Relaxed crystal structures

LiAu6Sn9 (P3m1), relaxed in r2SCAN:
{"group": "P3m1", "cell": {"a": 4.557, "c": 21.205}, "sites": [["Au", "1a", 0, 0, 0], ["Li", "1b", "1/3", "2/3", 0.0466], ["Sn", "1a", 0, 0, 0.1276], ["Au", "1b", "1/3", "2/3", 0.1751], ["Sn", "1c", "2/3", "1/3", 0.2354], ["Au", "1b", "1/3", "2/3", 0.3103], ["Sn", "1a", 0, 0, 0.3577], ["Sn", "1b", "1/3", "2/3", 0.4452], ["Au", "1a", 0, 0, 0.4989], ["Sn", "1c", "2/3", "1/3", 0.5549], ["Sn", "1a", 0, 0, 0.6423], ["Au", "1c", "2/3", "1/3", 0.6917], ["Sn", "1b", "1/3", "2/3", 0.7572], ["Au", "1c", "2/3", "1/3", 0.8267], ["Sn", "1a", 0, 0, 0.8692], ["Sn", "1c", "2/3", "1/3", 0.9644]]}

NaAu3Sn4 (P63mc), relaxed in r2SCAN:
{"group": "P6_3mc", "cell": {"a": 4.589, "c": 21.048}, "sites": [["Au", "2a", 0, 0, 0], ["Au", "2b", "1/3", "2/3", 0.1888], ["Au", "2b", "1/3", "2/3", 0.3254], ["Na", "2b", "1/3", "2/3", 0.0524], ["Sn", "2b", "1/3", "2/3", 0.4598], ["Sn", "2a", 0, 0, 0.1375], ["Sn", "2a", 0, 0, 0.3669], ["Sn", "2b", "1/3", "2/3", 0.7448]]}
